Relaxed surfaces of FeV4Mn15N20 (P4/m)

Miller indices refer to the conventional cell with roughly a = 9.4 Å, c = 4.1 Å. A slab's termination, or an adsorbate's site, needn't be the most stable one. Unless it was free, the lattice is the bulk crystal's, which may come from another functional.

A (001) slab (2 Fe, 30 Mn, 40 N and 8 V atoms, net moment 21.7 μB), relaxed in r2SCAN with the first 40 atoms held:
80
Lattice="9.2809 0 0 0.0796 9.3422 0 0 0 20.8695" pbc="T T F"
Mn 4.64 0 5.948
N 0 0 5.963
Mn 7.441 0.921 6
Mn 0.936 1.867 6.012
N 5.567 1.853 6.027
Mn 3.728 2.807 6.017
Mn 6.519 3.718 6.013
N 1.89 3.755 6.045
Mn 0.04 4.671 5.978
Mn 2.842 5.624 6.013
N 7.47 5.587 6.045
Mn 5.632 6.535 6.017
N 3.794 7.489 6.027
Mn 8.424 7.475 6.012
Mn 1.92 8.421 6
N 2.781 0.948 6.087
N 8.371 2.789 6.084
N 4.68 4.671 6.092
N 0.99 6.553 6.084
N 6.579 8.394 6.087
Fe 0 0 8.133
N 4.64 0 8.133
N 7.417 0.932 8.133
Mn 2.752 0.966 8.133
V 5.505 1.797 8.133
N 0.96 1.927 8.133
N 3.69 2.841 8.133
Mn 8.354 2.772 8.133
N 6.5 3.692 8.133
V 1.804 3.807 8.133
N 0.04 4.671 8.133
Mn 4.68 4.671 8.133
V 7.556 5.535 8.133
N 2.86 5.65 8.133
N 5.67 6.501 8.133
Mn 1.006 6.571 8.133
N 8.401 7.415 8.133
V 3.856 7.545 8.133
N 1.944 8.41 8.133
Mn 6.608 8.376 8.133
N 4.68 4.671 10.149
N 0 0 10.21
Mn 7.458 0.908 10.199
N 2.776 0.955 10.154
Mn 0.931 1.845 10.22
N 5.568 1.845 10.213
Mn 3.722 2.811 10.192
N 8.383 2.794 10.156
Mn 6.508 3.687 10.234
N 1.895 3.751 10.204
Mn 0.04 4.671 10.225
N 7.466 5.591 10.204
Mn 2.852 5.655 10.234
N 0.978 6.549 10.156
Mn 5.638 6.531 10.192
N 3.792 7.498 10.213
Mn 8.429 7.497 10.22
Mn 1.903 8.434 10.199
N 6.585 8.387 10.154
Mn 4.64 0 10.313
V 5.617 1.946 12.106
V 1.931 3.725 12.1
V 7.43 5.617 12.1
V 3.743 7.396 12.106
Fe 0 0 12.217
N 0.04 4.671 12.246
N 4.64 0 12.309
N 7.357 0.976 12.286
N 0.979 1.925 12.336
N 3.811 2.771 12.276
N 6.533 3.731 12.318
N 2.828 5.611 12.318
N 5.549 6.571 12.276
N 8.382 7.418 12.336
N 2.003 8.366 12.286
Mn 2.795 0.949 12.375
Mn 8.419 2.828 12.366
Mn 4.68 4.671 12.355
Mn 0.941 6.514 12.366
Mn 6.565 8.393 12.375

A (001) slab with NH3 added as an adsorbate (2 Fe, 3 H, 30 Mn, 41 N and 8 V atoms, net moment 22.4 μB), relaxed in r2SCAN with the first 40 atoms held:
84
Lattice="9.2809 0 0 0.0796 9.3422 0 0 0 20.8695" pbc="T T F"
Mn 4.64 0 5.948
N 0 0 5.963
Mn 7.441 0.921 6
Mn 0.936 1.867 6.012
N 5.567 1.853 6.027
Mn 3.728 2.807 6.017
Mn 6.519 3.718 6.013
N 1.89 3.755 6.045
Mn 0.04 4.671 5.978
Mn 2.842 5.624 6.013
N 7.47 5.587 6.045
Mn 5.632 6.535 6.017
N 3.794 7.489 6.027
Mn 8.424 7.475 6.012
Mn 1.92 8.421 6
N 2.781 0.948 6.087
N 8.371 2.789 6.084
N 4.68 4.671 6.092
N 0.99 6.553 6.084
N 6.579 8.394 6.087
Fe 0 0 8.133
N 4.64 0 8.133
N 7.417 0.932 8.133
Mn 2.752 0.966 8.133
V 5.505 1.797 8.133
N 0.96 1.927 8.133
N 3.69 2.841 8.133
Mn 8.354 2.772 8.133
N 6.5 3.692 8.133
V 1.804 3.807 8.133
N 0.04 4.671 8.133
Mn 4.68 4.671 8.133
V 7.556 5.535 8.133
N 2.86 5.65 8.133
N 5.67 6.501 8.133
Mn 1.006 6.571 8.133
N 8.401 7.415 8.133
V 3.856 7.545 8.133
N 1.944 8.41 8.133
Mn 6.608 8.376 8.133
N 2.772 0.958 10.149
N 4.682 4.669 10.142
Mn 7.467 0.894 10.204
Mn 0.915 1.83 10.21
N 5.563 1.839 10.208
Mn 3.756 2.795 10.171
N 8.379 2.795 10.154
N 1.903 3.75 10.208
Mn 6.504 3.687 10.233
Mn 9.308 4.68 10.204
N 7.483 5.589 10.194
Mn 2.865 5.674 10.235
N 0.982 6.55 10.151
Mn 5.645 6.536 10.195
N 3.798 7.509 10.206
Mn 8.431 7.495 10.223
Mn 1.915 8.429 10.196
N 6.592 8.386 10.179
N 9.347 9.335 10.214
Mn 4.644 0 10.309
V 1.915 3.736 12.032
V 5.662 1.882 12.101
V 7.414 5.608 12.089
V 3.825 7.474 12.094
N 0.062 4.665 12.247
Fe 0.183 9.274 12.211
N 4.603 0.014 12.332
N 7.335 1.028 12.311
N 0.951 1.925 12.324
N 3.759 2.803 12.267
Mn 8.415 2.839 12.349
N 6.51 3.757 12.32
Mn 4.661 4.673 12.34
N 2.822 5.609 12.298
N 5.533 6.543 12.286
N 8.414 7.404 12.34
N 1.99 8.368 12.29
Mn 2.772 0.98 12.356
Mn 0.962 6.505 12.354
Mn 6.6 8.377 12.476
N 6.54 8.463 14.721
H 5.647 8.853 15
H 7.271 9.07 15.072
H 6.643 7.557 15.163

A (001) slab with NH3 added as an adsorbate (2 Fe, 3 H, 30 Mn, 41 N and 8 V atoms, net moment 20.9 μB), relaxed in r2SCAN with the first 40 atoms held:
84
Lattice="9.2809 0 0 0.0796 9.3422 0 0 0 20.8695" pbc="T T F"
Mn 2.793 0.939 5.966
N 7.35 0.977 6.047
N 0.976 1.923 6.005
N 3.812 2.766 6.046
Mn 8.412 2.83 5.975
N 6.531 3.732 6.031
Mn 4.68 4.671 5.973
N 2.829 5.61 6.031
Mn 0.948 6.512 5.975
N 5.548 6.576 6.046
N 8.384 7.419 6.005
N 2.011 8.365 6.047
Mn 6.568 8.403 5.966
Fe 0 0 6.133
N 4.64 0 6.074
N 0.04 4.671 6.1
V 5.585 1.933 6.243
V 1.929 3.729 6.232
V 7.432 5.614 6.232
V 3.775 7.409 6.243
N 0 0 8.133
Mn 4.64 0 8.133
Mn 7.428 0.92 8.133
N 2.773 0.952 8.133
N 5.562 1.85 8.133
Mn 0.927 1.852 8.133
Mn 3.717 2.812 8.133
N 8.368 2.787 8.133
Mn 6.501 3.694 8.133
N 1.884 3.755 8.133
Mn 0.04 4.671 8.133
N 4.68 4.671 8.133
Mn 2.859 5.649 8.133
N 7.476 5.587 8.133
Mn 5.643 6.53 8.133
N 0.993 6.555 8.133
N 3.798 7.492 8.133
Mn 8.434 7.49 8.133
Mn 1.933 8.423 8.133
N 6.588 8.391 8.133
N 3.699 2.834 10.144
N 5.661 6.508 10.144
Fe 0.001 0.001 10.221
N 4.641 0 10.202
N 7.422 0.933 10.155
Mn 2.776 0.955 10.218
N 0.964 1.918 10.172
Mn 8.364 2.791 10.213
N 6.508 3.705 10.172
N 0.04 4.671 10.164
Mn 4.68 4.671 10.203
N 2.852 5.637 10.172
Mn 0.996 6.551 10.213
N 8.397 7.424 10.171
N 1.939 8.409 10.155
Mn 6.586 8.387 10.218
V 5.521 1.807 10.268
V 1.805 3.803 10.26
V 7.555 5.539 10.259
V 3.839 7.535 10.268
N 2.765 0.955 12.247
N 8.373 2.795 12.25
N 4.68 4.671 12.242
N 6.596 8.387 12.247
Mn 7.445 0.925 12.31
Mn 0.934 1.86 12.328
N 5.583 1.878 12.337
Mn 3.731 2.808 12.298
N 1.889 3.745 12.311
Mn 6.519 3.722 12.342
Mn 0.04 4.671 12.34
Mn 2.841 5.62 12.343
N 7.471 5.597 12.31
N 0.987 6.548 12.25
Mn 5.628 6.535 12.298
N 3.776 7.465 12.338
Mn 8.427 7.483 12.325
Mn 1.915 8.418 12.311
N 0 0 12.388
Mn 4.638 0.001 12.519
N 4.787 9.319 14.789
H 5.637 8.853 15.085
H 4.719 0.916 15.17
H 4.002 8.821 15.192

A (001) slab (2 Fe, 30 Mn, 40 N and 8 V atoms, net moment 22.8 μB), relaxed in r2SCAN with the first 40 atoms held:
80
Lattice="9.2809 0 0 0.0796 9.3422 0 0 0 20.8695" pbc="T T F"
Mn 4.64 0 5.948
N 0 0 5.963
Mn 7.441 0.921 6
Mn 0.936 1.867 6.012
N 5.567 1.853 6.027
Mn 3.728 2.807 6.017
Mn 6.519 3.718 6.013
N 1.89 3.755 6.045
Mn 0.04 4.671 5.978
Mn 2.842 5.624 6.013
N 7.47 5.587 6.045
Mn 5.632 6.535 6.017
N 3.794 7.489 6.027
Mn 8.424 7.475 6.012
Mn 1.92 8.421 6
N 2.781 0.948 6.087
N 8.371 2.789 6.084
N 4.68 4.671 6.092
N 0.99 6.553 6.084
N 6.579 8.394 6.087
Fe 0 0 8.133
N 4.64 0 8.133
N 7.417 0.932 8.133
Mn 2.752 0.966 8.133
V 5.505 1.797 8.133
N 0.96 1.927 8.133
N 3.69 2.841 8.133
Mn 8.354 2.772 8.133
N 6.5 3.692 8.133
V 1.804 3.807 8.133
N 0.04 4.671 8.133
Mn 4.68 4.671 8.133
V 7.556 5.535 8.133
N 2.86 5.65 8.133
N 5.67 6.501 8.133
Mn 1.006 6.571 8.133
N 8.401 7.415 8.133
V 3.856 7.545 8.133
N 1.944 8.41 8.133
Mn 6.608 8.376 8.133
N 2.768 0.948 10.15
N 4.686 4.679 10.144
Mn 7.463 0.899 10.19
Mn 0.915 1.829 10.211
N 5.563 1.831 10.219
Mn 3.76 2.79 10.171
N 8.381 2.792 10.154
Mn 6.506 3.679 10.232
N 1.908 3.76 10.215
Mn 9.308 4.681 10.206
N 7.487 5.584 10.189
Mn 2.874 5.696 10.243
Mn 5.636 6.528 10.179
N 0.983 6.558 10.151
N 3.794 7.502 10.227
Mn 8.429 7.498 10.214
Mn 1.905 8.434 10.183
N 6.583 8.377 10.156
N 9.337 9.338 10.209
Mn 4.704 9.32 10.325
V 1.92 3.744 12.035
V 5.68 1.9 12.115
V 7.417 5.612 12.082
N 0.072 4.661 12.244
N 5.577 6.538 12.239
V 3.766 7.453 12.196
Fe 0.155 9.287 12.222
N 7.326 0.989 12.291
N 0.963 1.93 12.319
N 3.76 2.801 12.256
N 6.518 3.738 12.316
Mn 4.673 4.673 12.344
N 2.827 5.615 12.33
N 8.384 7.411 12.334
N 1.958 8.387 12.26
Mn 2.775 0.97 12.365
Mn 8.426 2.837 12.355
Mn 0.95 6.516 12.356
Mn 6.569 8.368 12.37
N 4.7 9.338 12.351

A (001) slab (2 Fe, 30 Mn, 40 N and 8 V atoms, net moment 20.8 μB), relaxed in r2SCAN with the first 40 atoms held:
80
Lattice="9.2809 0 0 0.0796 9.3422 0 0 0 20.8695" pbc="T T F"
Mn 2.793 0.939 5.966
N 7.35 0.977 6.047
N 0.976 1.923 6.005
N 3.812 2.766 6.046
Mn 8.412 2.83 5.975
N 6.531 3.732 6.031
Mn 4.68 4.671 5.973
N 2.829 5.61 6.031
Mn 0.948 6.512 5.975
N 5.548 6.576 6.046
N 8.384 7.419 6.005
N 2.011 8.365 6.047
Mn 6.568 8.403 5.966
Fe 0 0 6.133
N 4.64 0 6.074
N 0.04 4.671 6.1
V 5.585 1.933 6.243
V 1.929 3.729 6.232
V 7.432 5.614 6.232
V 3.775 7.409 6.243
N 0 0 8.133
Mn 4.64 0 8.133
Mn 7.428 0.92 8.133
N 2.773 0.952 8.133
N 5.562 1.85 8.133
Mn 0.927 1.852 8.133
Mn 3.717 2.812 8.133
N 8.368 2.787 8.133
Mn 6.501 3.694 8.133
N 1.884 3.755 8.133
Mn 0.04 4.671 8.133
N 4.68 4.671 8.133
Mn 2.859 5.649 8.133
N 7.476 5.587 8.133
Mn 5.643 6.53 8.133
N 0.993 6.555 8.133
N 3.798 7.492 8.133
Mn 8.434 7.49 8.133
Mn 1.933 8.423 8.133
N 6.588 8.391 8.133
N 3.698 2.836 10.144
N 5.663 6.506 10.144
Fe -0.001 -0.001 10.226
N 4.641 0 10.189
N 7.422 0.933 10.153
Mn 2.78 0.952 10.213
N 0.965 1.918 10.175
Mn 8.366 2.786 10.216
N 6.509 3.705 10.175
N 0.04 4.671 10.165
Mn 4.68 4.671 10.209
N 2.851 5.638 10.175
Mn 0.994 6.556 10.216
N 8.396 7.424 10.174
N 1.938 8.411 10.153
Mn 6.581 8.39 10.213
V 5.531 1.833 10.253
V 1.809 3.803 10.265
V 7.551 5.538 10.265
V 3.83 7.509 10.253
N 2.786 0.945 12.245
N 4.68 4.671 12.244
N 6.575 8.398 12.245
Mn 7.442 0.924 12.328
Mn 0.938 1.858 12.336
N 5.576 1.858 12.331
Mn 3.738 2.804 12.314
N 8.377 2.793 12.25
N 1.892 3.747 12.31
Mn 0.04 4.671 12.342
N 7.468 5.595 12.31
N 0.983 6.55 12.251
Mn 5.622 6.539 12.315
N 3.785 7.484 12.331
Mn 8.422 7.484 12.336
Mn 1.918 8.418 12.328
N 0 -0.001 12.382
Mn 4.641 0 12.402
Mn 6.521 3.723 12.358
Mn 2.839 5.62 12.358
